Relaxed surfaces of TiSn2O4 (P42/mbc)

Miller indices refer to the conventional cell with roughly a = 8.5 Å, c = 5.9 Å. A slab's termination, or an adsorbate's site, needn't be the most stable one. Unless it was free, the lattice is the bulk crystal's, which may come from another functional.

A (110) slab (32 O, 16 Sn and 8 Ti atoms), relaxed in r2SCAN:
56
Lattice="5.9222 0 0 0 12.0695 0 0 0 26.5844" pbc="T T F"
Sn 2.961 7.696 7.867
Sn 0 10.408 7.867
O 1.481 9.052 8.367
O 4.442 9.052 8.367
O 2.961 2.844 8.986
O 0 3.191 8.986
Sn 2.961 0.107 9.105
Sn 0 5.928 9.105
Ti 1.481 3.017 10.079
Ti 4.442 3.017 10.079
O 2.961 7.73 10.097
O 0 10.375 10.097
O 1.495 1.03 10.229
O 4.427 1.03 10.229
O 1.466 5.005 10.229
O 4.456 5.005 10.229
O 0 7.757 10.434
Ti 1.481 9.052 10.393
Ti 4.442 9.052 10.393
O 2.961 10.347 10.434
Sn 0 0.344 11.487
Sn 2.961 5.691 11.487
O 0 2.757 11.574
O 2.961 3.278 11.574
O 1.481 9.052 12.303
O 4.442 9.052 12.303
Sn 2.961 1.921 13.217
Sn 0 4.113 13.217
Sn 0 7.956 13.367
Sn 2.961 10.148 13.367
O 1.481 3.017 14.281
O 4.442 3.017 14.281
O 2.961 8.792 15.01
O 0 9.312 15.01
Sn 2.961 6.378 15.097
Sn 0 11.726 15.097
O 2.961 1.722 16.151
Ti 1.481 3.017 16.191
Ti 4.442 3.017 16.191
O 0 4.313 16.151
O 1.466 7.065 16.356
O 4.456 7.065 16.356
O 1.495 11.04 16.356
O 4.427 11.04 16.356
O 0 1.695 16.487
O 2.961 4.34 16.487
Ti 1.481 9.052 16.505
Ti 4.442 9.052 16.505
Sn 0 6.141 17.479
Sn 2.961 11.963 17.479
O 0 8.879 17.598
O 2.961 9.226 17.598
O 1.481 3.017 18.218
O 4.442 3.017 18.218
Sn 0 1.661 18.718
Sn 2.961 4.373 18.718

A (111) slab (48 O, 24 Sn and 12 Ti atoms), relaxed in r2SCAN with the first 34 atoms held:
84
Lattice="10.3879 0 0 3.3762 9.8239 0 0 0 28.0301" pbc="T T F"
O 8.528 2.379 11.577
O 11.204 2.681 11.812
Sn 4.178 5.29 11.837
Sn 6.469 2.309 11.966
O 9.831 4.918 11.991
O 2.119 5.22 12.226
Sn 2.598 1.74 12.699
O 7.698 9.358 12.819
Ti 9.673 3.197 12.958
O 7.313 6.504 12.958
Ti 6.168 8.109 12.958
O 5.022 9.715 12.958
O 4.489 7.068 13.098
Sn 13.351 9.415 13.217
O 6.84 1.174 13.69
O 7.995 3.608 13.926
Sn 11.555 5.939 13.95
O 9.664 1.582 14.104
Sn 9.48 9.074 14.08
O 10.819 4.015 14.34
Sn 7.684 5.598 14.813
O 6.158 7.946 14.932
Ti 7.985 1.992 15.072
O 5.625 5.299 15.072
Ti 4.479 6.904 15.072
O 3.334 8.51 15.072
O 2.949 5.655 15.211
Sn 4.673 3.449 15.331
O 8.528 9.794 15.804
O 7.828 0.271 16.039
Sn 11.19 2.881 16.064
O 6.455 2.509 16.218
Sn 6.469 9.723 16.193
O 9.131 2.81 16.453
Sn 6.458 3.352 7.409
O 2.185 5.14 7.49
O 5.204 1.741 7.793
Sn 10.536 5.165 7.877
O 4.988 4.486 8.299
O 10.668 8.932 8.607
Sn 3.24 1.455 8.68
Ti 3.394 5.078 8.791
Ti 6.314 0.547 8.869
O 7.539 2.045 8.872
O 7.848 9.486 8.995
O 10.362 3.572 9.352
Sn 4.815 8.281 9.552
O 11.137 5.979 9.747
Sn 9.444 1.734 9.79
O 2.735 3.916 10.027
O 3.851 6.549 10.005
Sn 11.077 7.958 10.461
O 6.176 0.504 10.776
O 3.345 1.078 10.805
Ti 11.393 4.371 10.823
Ti 7.884 9.289 10.844
O 9.003 7.686 10.866
O 6.255 8.052 10.988
Sn 8.083 5.822 11.094
Sn 12.952 9.191 16.936
O 4.392 6.962 17.042
Ti 6.266 0.819 17.207
O 3.926 4.112 17.225
Ti 2.763 5.725 17.186
O 12.032 7.327 17.164
O 11.483 4.685 17.254
Sn 9.958 7.056 17.569
O 4.536 1.274 18.003
O 6.797 8.464 18.025
Sn 8.214 3.456 18.24
O 9.898 9.034 18.283
Sn 5.832 6.732 18.478
O 7.296 1.617 18.678
O 2.799 5.528 19.035
Ti 3.877 0.112 19.239
O 10.12 3.144 19.158
Ti 11.345 4.642 19.161
Sn 4.03 3.734 19.35
O 10.367 6.081 19.423
O 2.283 0.703 19.731
Sn 7.123 0.024 20.153
O 2.067 3.448 20.237
O 5.086 0.05 20.54
Sn 0.812 1.837 20.621

A (100) slab (32 O, 16 Sn and 8 Ti atoms), relaxed in r2SCAN:
56
Lattice="5.9222 0 0 0 8.5344 0 0 0 33.2485" pbc="T T F"
Sn 2.961 3.795 7.546
O 1.483 3.022 8.761
O 4.439 3.022 8.761
Sn 0 1.657 9.201
O 2.961 5.097 9.286
O 0 5.296 9.639
Ti 1.484 4.359 10.275
Ti 4.438 4.359 10.275
O 0 3.042 10.972
O 2.961 3.383 11.288
Sn 0 7.082 11.476
Sn 2.961 1.248 11.564
O 1.48 5.608 11.749
O 4.442 5.608 11.749
O 1.491 1.296 13.053
O 4.431 1.296 13.053
Sn 0 2.761 13.19
Sn 2.961 5.453 13.217
O 2.961 7.616 13.505
O 0 7.464 13.663
Ti 1.481 8.463 14.483
Ti 4.441 8.463 14.483
O 0 0.975 15.305
O 2.961 0.77 15.506
Sn 0 5.589 15.769
Sn 2.961 2.929 15.89
O 1.475 7.074 15.883
O 4.448 7.074 15.883
O 1.475 2.806 17.365
O 4.448 2.806 17.365
Sn 2.961 7.196 17.358
Sn 0 1.321 17.479
O 2.961 5.037 17.742
O 0 5.243 17.943
Ti 1.481 4.196 18.766
Ti 4.441 4.196 18.766
O 0 3.196 19.585
O 2.961 3.349 19.744
Sn 2.961 1.186 20.031
Sn 0 7.029 20.059
O 1.491 5.564 20.195
O 4.431 5.564 20.195
O 1.48 1.341 21.499
O 4.442 1.341 21.499
Sn 2.961 5.515 21.684
Sn 0 2.814 21.772
O 2.961 7.65 21.96
O 0 7.309 22.276
Ti 1.484 0.091 22.973
Ti 4.438 0.091 22.973
O 0 1.029 23.61
O 2.961 0.829 23.962
Sn 0 5.925 24.048
O 1.483 7.289 24.487
O 4.439 7.289 24.487
Sn 2.961 8.062 25.703

A (211) slab (64 O, 32 Sn and 16 Ti atoms), relaxed in r2SCAN:
112
Lattice="10.3879 0 0 3.6354 12.9433 0 0 0 29.5945" pbc="T T F"
O 5.687 2.226 7.61
Sn 4.962 4.12 7.726
O 9.041 9.391 8.629
O 9.57 12.657 8.725
Ti 6.036 1.401 9.16
O 3.447 3.812 9.197
O 6.272 9.033 9.184
O 6.859 6.529 9.449
Ti 8.041 8.209 9.464
O 6.023 3.867 9.65
Sn 4.878 7.265 9.697
Sn 2.877 0.284 9.843
Sn 8.153 5.003 9.809
O 9.354 6.824 9.868
Sn 9.526 10.968 9.938
Sn 1.533 3.714 9.967
Sn 9.404 0.632 10.24
O 7.474 11.442 10.307
O 4.63 1.575 10.397
O 7.532 1.433 10.497
Sn 11.246 7.552 10.48
O 4.788 11.227 10.604
Ti 6.203 10.009 10.743
Ti 4.63 3.608 10.795
O 1.603 5.601 10.832
O 7.972 8.98 11.151
O 4.425 5.415 11.412
O 5.156 8.441 11.413
O 2.706 3.419 11.749
O 2.067 0.442 11.791
O 13.26 12.937 12.172
O 5.661 3.152 12.385
Ti 2.807 5.414 12.4
O 10.408 7.637 12.427
Ti 4.637 11.783 12.361
Sn 6.513 1.237 12.478
O 2.652 7.267 12.753
O 6.103 10.653 12.775
Sn 8.343 7.713 12.876
O 3.42 10.362 12.946
Sn 9.814 4.122 13.083
Sn 11.758 10.747 13.1
Sn 2.473 1.855 13.275
Sn 4.382 8.52 13.326
O 10.794 2.316 13.418
O 11.537 5.288 13.63
O 8.121 1.985 13.733
Sn 5.92 4.835 13.657
Sn 7.943 11.349 13.685
Ti 9.721 0.779 14.026
O 3.839 4.916 13.984
Ti 11.453 7.195 13.988
O 8.652 9.413 14.057
O 4.61 12.752 14.199
O 11.499 9.144 14.581
O 12.215 12.19 14.577
O 9.079 4.13 15.017
O 9.795 7.176 15.014
O 6.297 3.568 15.396
O 2.254 6.908 15.538
Ti 7.937 2.598 15.569
Ti 9.841 9.126 15.606
O 7.067 11.405 15.611
O 9.537 1.392 15.861
Sn 2.963 4.972 15.909
Sn 4.986 11.485 15.937
O 9.757 11.032 15.964
O 6.865 1.061 16.177
Sn 4.798 1.522 16.32
Sn 6.524 7.801 16.269
Sn 9.536 5.573 16.494
Sn 11.48 12.199 16.512
O 7.486 5.958 16.648
Sn 2.563 8.607 16.719
O 4.803 5.667 16.82
O 8.254 9.054 16.841
Sn 0.758 2.141 17.117
O 1.61 0.225 17.21
Ti 6.27 4.537 17.234
O 10.886 8.683 17.167
Ti 8.099 10.906 17.195
O 8.034 3.384 17.423
O 5.204 2.935 17.803
O 8.2 12.902 17.846
O 5.751 7.879 18.181
O 6.481 10.905 18.182
O 2.935 7.34 18.444
O 9.304 10.719 18.762
Ti 6.276 12.712 18.8
Ti 4.704 6.312 18.851
O 6.119 5.093 18.99
O 10.127 1.945 19.098
Sn 10.049 8.769 19.114
O 2.641 1.802 19.197
O 3.432 4.878 19.288
Sn 8.255 2.745 19.354
Sn 9.374 12.607 19.628
Sn 11.769 5.352 19.656
O 11.94 9.497 19.726
Sn 4.394 3.093 19.751
Sn 13.141 11.317 19.786
Sn 6.028 9.055 19.897
O 4.883 12.453 19.945
Ti 2.866 8.112 20.131
O 4.048 9.791 20.145
Ti 1.235 1.976 20.434
O 4.634 7.287 20.41
O 7.46 12.508 20.398
O 1.336 3.663 20.87
O 12.253 6.93 20.965
Sn 5.944 12.2 21.869
O 1.584 1.151 21.985

A (112) slab (64 O, 32 Sn and 16 Ti atoms), relaxed in r2SCAN:
112
Lattice="12.0695 0 0 0 13.4441 0 0 0 25.4458" pbc="T T F"
Sn 11.494 4.771 7.087
Sn 0.575 11.493 7.087
O 9.205 0.779 7.818
O 1.298 5.116 7.816
O 2.865 7.501 7.818
O 10.771 11.838 7.816
O 10.792 6.351 8.248
O 1.277 13.073 8.248
O 9.464 4.053 8.274
O 2.605 10.775 8.274
Sn 3.931 2.582 8.414
Sn 8.138 9.304 8.414
Sn 8.113 2.373 8.59
O 7.289 6.016 8.573
Sn 3.957 9.095 8.59
O 4.781 12.738 8.573
Ti 2.565 6.001 8.739
Ti 9.504 12.723 8.739
Ti 9.021 5.737 8.884
Ti 3.048 12.46 8.884
Sn 0.224 1.095 9.444
Sn 11.845 7.817 9.444
O 3.284 4.18 9.488
O 8.786 10.902 9.488
O 2.97 1.187 9.557
O 9.099 7.909 9.557
O 4.256 6.716 10.005
O 7.814 13.438 10.005
O 1.556 6.609 10.168
O 10.513 13.331 10.168
Sn 6.114 5.629 10.322
Sn 5.956 12.351 10.322
O 8.983 2.311 10.522
O 3.086 9.033 10.522
O 8.991 5.445 10.713
O 3.078 12.167 10.713
O 1.075 0.636 11.29
Sn 1.991 3.956 11.252
O 10.994 7.358 11.29
Sn 10.078 10.678 11.252
O 5.036 0.54 11.374
Ti 3.086 0.618 11.386
Ti 8.949 0.561 11.365
Ti 3.121 7.283 11.365
O 7.034 7.262 11.374
Ti 8.983 7.34 11.386
Sn 10.209 3.728 11.473
Sn 1.86 10.45 11.473
O 3.19 2.38 12.182
O 3.003 5.486 12.236
O 8.879 9.102 12.182
O 9.066 12.208 12.236
Sn 5.953 2.209 12.345
Sn 6.117 8.931 12.345
O 10.365 1.373 12.666
O 1.704 8.095 12.666
O 7.739 1.036 12.78
O 4.331 7.758 12.78
Sn 0.082 0.2 13.1
Sn 11.988 6.922 13.1
O 9.038 3.645 13.21
O 3.032 10.367 13.21
O 2.844 0.028 13.264
O 9.225 6.75 13.264
Sn 4.175 5.402 13.973
Sn 7.895 12.125 13.973
Ti 2.949 1.791 14.06
Ti 9.156 1.847 14.081
O 0.999 1.869 14.072
Ti 9.121 8.513 14.06
Ti 2.914 8.569 14.081
O 11.07 8.591 14.072
O 4.959 1.773 14.156
Sn 8.026 5.175 14.194
O 7.11 8.495 14.156
Sn 4.044 11.897 14.194
O 2.957 3.685 14.732
O 9.113 10.407 14.732
O 9.121 0.097 14.924
O 2.949 6.82 14.924
Sn 0.079 3.501 15.124
Sn 11.991 10.223 15.124
O 7.591 2.522 15.278
O 4.478 9.244 15.278
O 10.29 2.414 15.441
O 1.779 9.136 15.441
O 3.065 1.221 15.889
O 9.005 7.943 15.889
Sn 5.811 1.313 16.002
O 9.318 4.951 15.957
Sn 6.259 8.035 16.002
O 2.751 11.673 15.957
Ti 2.986 3.393 16.562
Ti 9.083 10.115 16.562
Ti 8.6 3.129 16.706
Ti 3.469 9.851 16.706
Sn 9.991 0.035 16.855
O 1.254 3.114 16.873
Sn 2.078 6.757 16.855
O 10.816 9.836 16.873
Sn 9.966 6.548 17.031
Sn 2.104 13.27 17.031
O 4.758 2.78 17.197
O 3.43 5.077 17.171
O 7.312 9.502 17.197
O 8.64 11.799 17.171
O 8.899 1.63 17.628
O 7.333 4.015 17.63
O 3.17 8.352 17.628
O 4.736 10.737 17.63
Sn 5.46 4.359 18.358
Sn 6.61 11.081 18.358

A (221) slab (64 O, 32 Sn and 16 Ti atoms), relaxed in r2SCAN with the first 50 atoms held:
112
Lattice="12.0695 0 0 6.0348 13.2931 0 0 0 27.9776" pbc="T T F"
Sn 6.127 1.684 11.63
O 3.017 3.382 11.559
Ti 9.052 13.141 11.972
O 13.115 13.141 11.972
Ti 15.087 13.141 11.972
O 17.059 13.141 11.972
Sn 12.162 11.305 12.315
O 9.052 9.607 12.386
O 1.708 1.225 12.531
O 14.959 11.228 12.467
Sn 10.191 7.856 12.562
Sn 13.948 7.772 12.727
O 4.327 1.109 12.758
O 9.18 4.4 12.822
O 3.017 6.02 12.904
Sn 11.977 4.323 12.974
Ti 3.017 2.486 13.317
O 7.08 2.486 13.317
Ti 9.052 2.486 13.317
O 11.024 2.486 13.317
Sn 11.977 0.65 13.659
O 9.052 12.246 13.73
O 9.18 0.573 13.811
O 4.327 3.864 13.875
Sn 7.913 10.494 13.906
O 1.708 3.748 14.103
Sn 16.226 10.41 14.071
O 8.924 7.038 14.166
O 15.087 8.659 14.248
Sn 6.127 6.961 14.318
Ti 3.017 5.125 14.661
O 7.08 5.125 14.661
Ti 9.052 5.125 14.661
O 11.024 5.125 14.661
Sn 6.127 3.289 15.004
O 3.017 1.591 15.074
O 8.924 3.211 15.155
O 13.778 6.502 15.219
Sn 10.191 13.133 15.251
O 4.327 6.386 15.447
Sn 13.948 13.049 15.416
O 9.18 9.677 15.511
O 15.087 11.297 15.592
Sn 11.977 9.599 15.663
O 7.08 7.763 16.005
Ti 9.052 7.763 16.005
O 11.024 7.763 16.005
Ti 15.087 7.763 16.005
Sn 11.977 5.927 16.348
O 3.017 4.229 16.418
Sn 7.993 9.733 7.734
O 9.131 8.031 7.93
O 13.611 7.761 8.37
Sn 13.085 5.78 8.554
Sn 12.836 9.765 8.586
O 9.217 11.178 8.823
O 14.955 9.794 8.902
Sn 10.421 12.846 9.074
O 4.935 7.788 9.184
O 11.301 6.461 9.3
Ti 9.919 7.558 9.461
Ti 15.26 7.918 9.451
O 7.601 9.448 9.836
O 14.732 6.092 10.001
O 3.003 0.74 10.194
O 10.426 9.112 10.249
Sn 5.79 12.321 10.226
O 15.324 12.405 10.218
Sn 1.651 2.287 10.42
Ti 8.983 10.417 10.617
O 13.121 10.487 10.594
Ti 15.106 10.632 10.594
O 5.022 10.457 10.67
Sn 5.917 8.582 10.877
O 8.981 6.778 10.984
Sn 8.21 4.884 11.074
O 10.419 11.99 11.094
O 15.248 8.573 11.208
Sn 4.065 5.199 11.288
O 7.801 11.814 11.385
O 8.881 1.771 11.623
O 9.223 5.84 16.355
O 4.269 9.09 16.593
Sn 1.969 2.413 16.69
O 8.891 12.331 16.769
Sn 9.894 2.727 16.904
O 13.72 8.915 16.884
O 9.123 0.833 16.994
Sn 6.152 12.323 17.101
O 7.048 10.448 17.307
Ti 9.033 10.272 17.384
O 11.018 10.417 17.384
Ti 15.156 10.487 17.361
Sn 4.384 5.324 17.558
O 13.713 11.792 17.728
O 15.101 6.871 17.784
O 8.815 8.499 17.76
Sn 6.28 8.583 17.751
O 3.372 1.519 17.977
O 16.538 11.456 18.141
Ti 8.186 0.054 18.517
Ti 8.879 12.986 18.526
O 6.803 1.15 18.677
O 7.135 13.117 18.794
Sn 13.718 8.058 18.904
O 9.184 11.11 19.076
O 14.922 9.726 19.154
Sn 5.019 1.832 19.424
Sn 11.303 11.139 19.392
O 10.528 13.143 19.608
O 15.008 12.873 20.048
Sn 16.146 11.172 20.244

A (212) slab (80 O, 40 Sn and 20 Ti atoms), relaxed in r2SCAN with the first 54 atoms held:
140
Lattice="10.3879 0 0 3.3762 17.7488 0 0 0 27.165" pbc="T T F"
Sn 5.974 13.938 11.338
Sn 1.167 0.565 11.553
O 6.158 2.748 12.029
O 3.334 3.329 12.03
Sn 4.178 7.639 11.995
O 7.698 11.824 11.98
O 5.022 12.203 12.03
O 11.371 16.044 12.085
O 9.831 7.315 12.233
Ti 4.479 1.77 12.413
O 8.528 4.75 12.436
O 2.119 7.664 12.39
Ti 6.168 10.644 12.413
Sn 2.963 11.974 12.353
O 10.216 13.624 12.436
O 3.808 16.538 12.39
Sn 7.684 0.44 12.472
O 11.204 5.099 12.592
O 13.04 14.119 12.741
O 5.625 0.21 12.795
O 2.949 0.59 12.846
Sn 6.469 4.774 12.831
O 7.313 9.085 12.795
O 4.489 9.666 12.796
Sn 9.48 11.848 13.272
Sn 8.049 16.224 13.487
Ti 9.673 5.873 13.582
Ti 11.362 14.748 13.582
Sn 2.598 4.397 13.678
Sn 11.555 8.773 13.893
O 4.322 2.283 14.319
Sn 4.178 15.847 14.334
O 1.646 2.662 14.37
O 7.995 6.502 14.424
O 6.158 10.955 14.369
O 3.334 11.536 14.37
O 9.831 15.522 14.573
Sn 9.975 2.433 14.693
O 10.819 6.997 14.729
O 12.507 15.871 14.729
Ti 2.791 1.103 14.752
O 6.84 4.083 14.775
Sn 7.684 8.647 14.812
Ti 4.479 9.977 14.752
O 8.528 12.958 14.775
O 11.204 13.307 14.932
O 1.112 0.125 15.136
O 9.664 4.578 15.08
O 5.625 8.418 15.135
O 7.313 17.292 15.135
O 2.949 8.797 15.185
Sn 6.469 12.982 15.17
Sn 6.104 2.307 15.612
Sn 4.673 6.683 15.827
Sn 10.557 2.155 6.632
O 8.638 1.577 7.203
O 6.837 4.526 7.228
O 9.67 3.904 7.721
O 1.51 6.289 7.76
O 3.818 15.395 7.807
O 0.812 0.613 7.856
Ti 7.862 3.252 7.857
Sn 9.879 6.027 8.023
O 4.198 6.347 8.067
O 6.387 1.897 8.309
Sn 7.658 0.104 8.44
Sn 3.189 13.652 8.701
Sn 6.016 5.7 8.79
Ti 4.154 16.858 8.778
Ti 2.738 6.902 8.887
Sn 4.987 9.74 9.021
Sn 7.577 17.457 9.37
Sn 10.957 9.945 9.635
O 7.74 3.615 9.732
O 5.049 4.006 9.691
O 6.724 12.77 9.668
O 11.398 7.937 9.87
O 9.534 12.379 9.916
Sn 2.992 3.69 9.972
O 3.791 8.438 9.974
O 11.981 14.399 9.961
O 13.19 16.977 9.995
O 5.663 17.136 9.999
Ti 6.202 2.472 10.064
O 10.171 5.536 10.082
O 9.002 9.742 10.174
Ti 7.943 11.575 10.163
O 7.312 0.852 10.435
O 2.623 5.813 10.406
O 4.14 14.464 10.415
O 4.46 1.414 10.469
O 6.319 10.085 10.534
Sn 9.931 14.37 10.461
Sn 9.582 3.713 10.939
Sn 8.049 8.043 11.084
Ti 11.302 6.604 11.221
Ti 13.051 15.449 11.228
Ti 7.984 5.172 15.937
Ti 9.733 14.017 15.944
Sn 2.598 12.578 16.081
Sn 11.453 16.908 16.226
O 4.328 10.536 16.631
O 2.811 1.459 16.696
O 10.347 2.02 16.73
Sn 11.104 6.251 16.704
O 6.508 6.157 16.75
O 8.025 14.809 16.759
Ti 2.704 9.047 17.002
O 12.033 10.879 16.991
Ti 1.069 0.401 17.101
O 10.864 15.086 17.083
O 4.984 3.485 17.166
O 7.845 3.644 17.17
O 9.054 6.222 17.204
O 11.501 8.242 17.249
O 6.856 12.183 17.191
Sn 7.655 16.931 17.193
O 9.637 12.684 17.295
O 13.295 17.006 17.433
O 3.923 7.851 17.497
Sn 10.078 10.676 17.53
O 5.598 16.616 17.474
Sn 3.07 3.164 17.795
Sn 5.66 10.881 18.144
Ti 7.909 13.719 18.278
Ti 6.493 3.763 18.387
Sn 4.631 14.921 18.375
Sn 7.458 6.969 18.464
Sn 10.001 2.768 18.725
O 0.884 0.975 18.856
O 6.449 14.274 19.098
Sn 11.156 14.594 19.142
O 6.458 2.26 19.309
Ti 13.173 17.369 19.308
O 6.829 5.226 19.358
O 9.137 14.332 19.405
O 11.365 16.717 19.444
O 3.81 16.095 19.937
O 9.021 1.295 19.962
Sn 7.102 0.717 20.533
